Relaxed crystal structures

MgGeO3 (Pnma), relaxed in HSE06:
{"group": "Pnma", "cell": {"a": 5.119, "b": 7.216, "c": 4.939}, "sites": [["Mg", "4c", 0.0584, 0.25, 0.4848], ["Ge", "4a", 0, 0, 0], ["O", "4c", 0.4481, 0.25, 0.6203], ["O", "8d", 0.1946, 0.5629, 0.6889]]}

MgSnO3 (Pna21), relaxed in HSE06:
{"group": "Pna2_1", "cell": {"a": 5.384, "b": 5.26, "c": 7.611}, "sites": [["Mg", "4a", 0.0327, 0.4974, 0.28], ["Sn", "4a", 0.0267, -0.002, 0.0044], ["O", "4a", 0.4116, 0.6363, 0.2434], ["O", "4a", 0.1182, 0.647, 0.5475], ["O", "4a", 0.241, 0.7033, 0.9012]]}
